Relaxed crystal structures

Fe2O(PO4) (Pnma), relaxed in r2SCAN+U:
{"group": "Pnma", "cell": {"a": 7.474, "b": 6.427, "c": 7.461}, "sites": [["Fe", "4a", 0, 0, 0], ["Fe", "4c", 0.3387, 0.75, 0.2117], ["P", "4c", 0.3782, 0.25, 0.1274], ["O", "4c", 0.098, 0.75, 0.1371], ["O", "4c", 0.213, 0.25, 0.0017], ["O", "4c", 0.5509, 0.25, 0.0211], ["O", "8d", 0.3673, 0.0583, 0.251]]}
